Relaxed structures: GaAs0.9375P0.0625/In0.25Al0.125Ga0.625As on GaAs(001)

Each layer is strained to the substrate's lattice, and an alloy is one quasirandom cell.

A superlattice of the two layers (Al4As47Ga37In7P), relaxed in r2SCAN:
96
Lattice="7.9917 0 0 0 7.9917 0 0 0 34.4744" pbc="T T T"
Ga 0.016 4.012 0.727
Ga 3.979 4.013 0.732
Ga 0.015 7.968 0.674
Ga 3.978 7.968 0.682
As 1.995 4.016 2.147
As 5.996 3.997 2.109
As 1.994 7.967 2.112
As 5.996 7.987 2.075
Ga 1.993 1.99 3.511
Ga 5.998 1.99 3.504
Ga 1.996 5.999 3.549
Ga 5.994 5.999 3.505
As 3.997 1.994 4.91
As 7.99 1.994 4.932
As 4.006 5.997 4.926
As 7.981 5.997 4.929
Ga 3.999 0.003 6.323
Ga 3.999 3.993 6.322
Ga 7.988 4.004 6.338
Ga 7.988 7.984 6.34
As 2.006 4.005 7.739
As 5.985 4.003 7.744
As 2.006 7.984 7.732
As 5.985 7.986 7.736
Ga 2 1.993 9.126
Ga 5.991 1.993 9.126
Ga 2.044 6.001 9.163
Ga 5.947 6.001 9.163
As 3.998 1.989 10.526
As 7.989 1.987 10.526
P 3.997 6.006 10.526
As 7.99 6.008 10.527
Ga 3.999 4.042 11.863
Ga 7.988 3.997 11.903
Ga 3.998 7.95 11.909
Ga 7.989 0.001 11.955
As 2.01 0.002 13.343
As 2.009 3.997 13.27
As 5.982 4.005 13.289
As 5.981 7.987 13.359
Ga 2.013 2.033 14.721
Ga 5.977 2.033 14.731
Ga 2.001 5.962 14.7
Ga 5.99 5.964 14.74
As 0.004 2.083 16.119
As 0.022 5.917 16.103
As 3.973 5.901 16.121
As 3.991 2.092 16.159
Ga 0.02 4.015 17.606
Al 3.971 4.017 17.654
In 0.03 7.983 17.653
In 3.965 7.974 17.665
As 6.013 4.087 19.005
As 1.972 3.99 19.106
As 5.999 7.892 19.229
As 1.992 0.007 19.334
Al 1.969 2.055 20.636
In 6.022 2.057 20.618
Ga 1.976 5.936 20.624
Ga 6.025 5.927 20.616
As 4.004 5.882 21.991
As 3.903 2.108 22.076
As 0.002 5.971 22.093
As 0.09 2.002 22.179
Ga 0.011 4.005 23.548
Ga 3.985 4.015 23.539
In 3.988 7.97 23.532
Ga 0.014 7.967 23.56
As 5.993 3.999 24.936
As 1.999 4.012 24.952
As 1.913 7.984 25.081
As 6.083 7.991 25.064
Ga 6.012 2.047 26.414
Ga 1.982 2.05 26.413
Ga 1.982 5.949 26.411
Ga 6.012 5.948 26.412
As 0.002 2.108 27.846
As 3.994 2.092 27.808
As 0.013 5.887 27.824
As 3.985 5.902 27.784
Al 3.977 4.014 29.311
In 0.025 7.979 29.335
In 3.971 7.978 29.324
Ga 0.017 4.013 29.358
As 5.979 4.084 30.715
As 2.011 3.99 30.804
As 5.991 7.895 30.903
As 2.001 0.006 30.995
Al 2 2.04 32.317
In 5.989 2.044 32.313
Ga 2 5.949 32.303
Ga 5.992 5.942 32.303
As 0 5.96 33.724
As 3.995 5.962 33.731
As 0.094 2.021 33.815
As 3.898 2.02 33.823
